Relaxed surfaces of ZrC (Fm-3m)

Miller indices refer to the conventional cell with roughly a = 4.7 Å. A slab's termination, or an adsorbate's site, needn't be the most stable one. Unless it was free, the lattice is the bulk crystal's, which may come from another functional.

A (100) slab with O added as an adsorbate (C16OZr16), relaxed in RPBE with the first 16 atoms held:
33
Lattice="6.6928 0 0 0 6.6928 0 0 0 22.0988" pbc="T T F"
Zr 0 0 6.345
Zr 3.346 0 6.345
C 1.673 1.673 6.26
C 5.02 1.673 6.26
Zr 0 3.346 6.345
Zr 3.346 3.346 6.345
C 1.673 5.02 6.26
C 5.02 5.02 6.26
C 0 0 8.607
C 3.346 0 8.607
Zr 1.673 1.673 8.634
Zr 5.02 1.673 8.634
C 0 3.346 8.607
C 3.346 3.346 8.607
Zr 1.673 5.02 8.634
Zr 5.02 5.02 8.634
Zr 3.346 3.326 10.944
Zr 0 0.023 10.986
C 1.68 1.669 10.986
C 5.012 1.669 10.986
Zr 0 3.336 10.971
C 1.675 5.02 11.001
C 5.018 5.02 11.001
Zr 3.346 6.691 10.961
Zr 1.711 4.965 13.233
Zr 4.981 4.965 13.233
C 3.346 0.024 13.332
Zr 1.684 1.67 13.292
Zr 5.008 1.67 13.292
C 3.346 3.322 13.333
C 0 3.428 13.283
C 0 6.655 13.376
O 0 0.784 14.516

A (100) slab with O added as an adsorbate (C16OZr16), relaxed in RPBE with the first 16 atoms held:
33
Lattice="6.6928 0 0 0 6.6928 0 0 0 22.0988" pbc="T T F"
Zr 0 0 6.345
Zr 3.346 0 6.345
C 1.673 1.673 6.26
C 5.02 1.673 6.26
Zr 0 3.346 6.345
Zr 3.346 3.346 6.345
C 1.673 5.02 6.26
C 5.02 5.02 6.26
C 0 0 8.607
C 3.346 0 8.607
Zr 1.673 1.673 8.634
Zr 5.02 1.673 8.634
C 0 3.346 8.607
C 3.346 3.346 8.607
Zr 1.673 5.02 8.634
Zr 5.02 5.02 8.634
Zr 3.336 3.336 10.945
Zr 0.012 0.012 11.01
Zr 3.339 0 10.963
C 1.676 1.676 10.982
C 5.009 1.678 11.001
Zr 0 3.339 10.963
C 1.678 5.009 11.001
C 5.015 5.015 11.003
Zr 4.967 4.967 13.225
C 3.382 0.005 13.325
Zr 1.679 1.679 13.288
Zr 4.989 1.694 13.264
C 3.329 3.329 13.312
C 0.005 3.382 13.325
Zr 1.694 4.989 13.264
C 6.675 6.675 13.263
O 0.355 0.355 14.538

A (100) slab with O added as an adsorbate (C16OZr16), relaxed in RPBE with the first 16 atoms held:
33
Lattice="6.6928 0 0 0 6.6928 0 0 0 22.0988" pbc="T T F"
Zr 0 0 6.345
Zr 3.346 0 6.345
C 1.673 1.673 6.26
C 5.02 1.673 6.26
Zr 0 3.346 6.345
Zr 3.346 3.346 6.345
C 1.673 5.02 6.26
C 5.02 5.02 6.26
C 0 0 8.607
C 3.346 0 8.607
Zr 1.673 1.673 8.634
Zr 5.02 1.673 8.634
C 0 3.346 8.607
C 3.346 3.346 8.607
Zr 1.673 5.02 8.634
Zr 5.02 5.02 8.634
Zr 3.346 3.346 10.949
Zr 0 0 11.017
Zr 3.346 0 10.96
C 1.683 1.683 10.999
C 5.01 1.683 10.999
Zr 0 3.346 10.96
C 1.683 5.01 10.999
C 5.01 5.01 10.999
C 0 0 13.182
C 3.346 0 13.344
Zr 1.701 1.701 13.264
Zr 4.991 1.701 13.264
C 0 3.346 13.344
C 3.346 3.346 13.296
Zr 1.701 4.991 13.264
Zr 4.991 4.991 13.264
O 0 0 14.536
